Relaxed structures: P63/mmc Os(0001) on Fddd TiSi2(111)

7 cells of Os(0001) on 2 of TiSi2(111), with [1-100] along [1-10]; the film is strained by +0.7% and −1.0% in the plane and +0.2% along its normal. The learned potential PET-MAD placed the film on the substrate, for up to three pairs of terminations. DFT then relaxed up to 6 Å on each side of the interface, with the rest of the substrate held and the rest of the film rigid, and the same atoms of each slab alone.

The interface (42 Os, 32 Si and 16 Ti atoms), relaxed in r2SCAN+rVV10:
90
Lattice="4.7565 0 0 -2.3574 9.4581 0 0 0 40.32" pbc="T T F"
Si 3.594 3.969 7.067
Si 0.037 8.698 7.067
Si 0.135 2.034 7.646
Si 1.334 6.763 7.646
Ti 1.262 4.309 7.99
Ti 2.461 9.039 7.99
Ti 2.436 1.538 8.791
Ti -1.121 6.267 8.791
Si 3.681 3.755 9.402
Si 0.124 8.484 9.402
Si 0.089 0.939 10.132
Si 1.288 5.668 10.132
Si 1.218 3.168 10.404
Si 2.418 7.897 10.404
Si 2.374 0.414 11.378
Si -1.183 5.144 11.378
Ti 3.631 2.582 11.688
Ti 0.074 7.311 11.688
Ti 1.241 4.511 12.595
Ti 2.441 9.24 12.595
Si 1.262 1.989 12.919
Si 2.461 6.718 12.919
Si 3.64 3.903 13.848
Si 0.083 8.632 13.848
Si 3.578 1.402 14.129
Si 0.021 6.131 14.129
Si 1.2 3.315 15.058
Si 2.399 8.044 15.058
Ti 1.22 0.793 15.382
Ti 2.42 5.522 15.382
Ti 3.538 2.727 16.298
Ti 0.044 7.452 16.316
Si 0.079 4.879 16.539
Si 3.622 0.214 16.604
Si 1.16 2.18 17.564
Si 2.505 6.811 17.564
Si -1.247 9.134 17.82
Si 2.422 4.342 17.93
Si 0.037 6.172 18.535
Si 3.417 1.626 18.71
Ti 1.213 8.409 18.959
Ti 0.1 3.797 19.349
Ti 0.836 1.115 20.037
Ti 2.609 5.68 20.074
Si 2.592 3.076 20.554
Si -1.712 8.17 20.665
Si 3.037 0.3 20.847
Si 0.331 6.565 20.753
Os 1.27 0.098 22.62
Os 1.243 2.774 22.585
Os 3.65 4.151 22.551
Os 1.307 5.435 22.62
Os -1.123 6.813 22.62
Os 1.291 8.17 22.6
Os 3.721 1.495 22.663
Os 2.867 0.083 24.736
Os 2.848 2.807 24.731
Os 0.47 4.125 24.744
Os 2.861 5.473 24.738
Os 0.498 6.823 24.737
Os -1.88 8.187 24.749
Os 0.5 1.433 24.755
Os 1.282 0.078 26.882
Os 3.656 1.433 26.876
Os 1.282 2.785 26.88
Os 3.661 4.133 26.881
Os 1.286 5.481 26.879
Os -1.087 6.836 26.877
Os 1.296 8.184 26.873
Os 2.855 0.074 29.07
Os 0.48 1.425 29.07
Os 2.861 2.777 29.07
Os 0.486 4.128 29.07
Os 2.867 5.479 29.07
Os 0.492 6.83 29.07
Os -1.883 8.181 29.07
Os 1.272 0.073 31.252
Os 3.653 1.425 31.252
Os 1.278 2.776 31.252
Os 3.659 4.127 31.252
Os 1.284 5.478 31.252
Os -1.091 6.829 31.252
Os 1.29 8.18 31.252
Os 2.846 0.073 33.341
Os 0.471 1.425 33.341
Os 2.852 2.776 33.341
Os 0.477 4.127 33.341
Os 2.858 5.478 33.341
Os 0.483 6.829 33.341
Os -1.893 8.18 33.341

The slab of Fddd TiSi2(111) alone (32 Si and 16 Ti atoms), relaxed in r2SCAN+rVV10:
48
Lattice="4.7565 0 0 -2.3574 9.4581 0 0 0 26.88" pbc="T T F"
Si 3.594 3.969 6.518
Si 0.037 8.698 6.518
Si 0.135 2.034 7.096
Si 1.334 6.763 7.096
Ti 1.262 4.309 7.441
Ti 2.461 9.039 7.441
Ti 2.436 1.538 8.241
Ti -1.121 6.267 8.241
Si 3.681 3.755 8.852
Si 0.124 8.484 8.852
Si 0.089 0.939 9.583
Si 1.288 5.668 9.583
Si 1.218 3.168 9.855
Si 2.418 7.897 9.855
Si 2.374 0.414 10.829
Si -1.183 5.144 10.829
Ti 3.631 2.582 11.139
Ti 0.074 7.311 11.139
Ti 1.241 4.511 12.045
Ti 2.441 9.24 12.045
Si 1.262 1.989 12.369
Si 2.461 6.718 12.369
Si 3.64 3.903 13.299
Si 0.083 8.632 13.299
Si 3.578 1.402 13.579
Si 0.021 6.131 13.579
Si 1.2 3.315 14.508
Si 2.399 8.044 14.508
Ti 1.22 0.793 14.833
Ti 2.42 5.522 14.833
Ti 3.566 2.713 15.756
Ti 0.009 7.442 15.756
Si 3.615 0.17 16.054
Si 0.058 4.899 16.054
Si 1.241 2.135 17.03
Si 2.44 6.864 17.03
Si 2.371 4.357 17.302
Si -1.186 9.086 17.302
Si 3.57 1.531 18.067
Si 0.013 6.26 18.067
Ti 0.016 3.75 18.673
Ti 1.216 8.479 18.673
Ti 1.198 0.972 19.452
Ti 2.397 5.701 19.452
Si 2.355 3.23 19.756
Si -1.202 7.959 19.756
Si 3.632 1.306 20.413
Si 0.076 6.035 20.413

The strained slab of P63/mmc Os(0001) alone (42 Os atoms), relaxed in r2SCAN+rVV10:
42
Lattice="4.7565 0 0 -2.3574 9.4581 0 0 0 24" pbc="T T F"
Os 1.298 0.105 6.651
Os 3.679 1.456 6.651
Os 1.304 2.807 6.651
Os 3.685 4.158 6.651
Os 1.31 5.509 6.651
Os -1.065 6.86 6.651
Os 1.316 8.211 6.651
Os 2.877 0.101 8.726
Os 0.502 1.452 8.726
Os 2.883 2.803 8.726
Os 0.508 4.154 8.726
Os 2.889 5.505 8.726
Os 0.514 6.856 8.726
Os -1.861 8.208 8.726
Os 1.302 0.101 10.878
Os 3.683 1.452 10.878
Os 1.308 2.803 10.878
Os 3.689 4.154 10.878
Os 1.314 5.505 10.878
Os -1.062 6.857 10.878
Os 1.32 8.208 10.878
Os 2.881 0.095 13.079
Os 0.506 1.446 13.079
Os 2.887 2.797 13.079
Os 0.512 4.148 13.079
Os 2.893 5.499 13.079
Os 0.518 6.85 13.079
Os -1.857 8.202 13.079
Os 1.298 0.094 15.261
Os 3.679 1.445 15.261
Os 1.304 2.796 15.261
Os 3.685 4.147 15.261
Os 1.31 5.498 15.261
Os -1.065 6.849 15.261
Os 1.316 8.201 15.261
Os 2.872 0.094 17.35
Os 0.497 1.445 17.35
Os 2.878 2.796 17.35
Os 0.503 4.147 17.35
Os 2.884 5.498 17.35
Os 0.509 6.85 17.35
Os -1.867 8.201 17.35
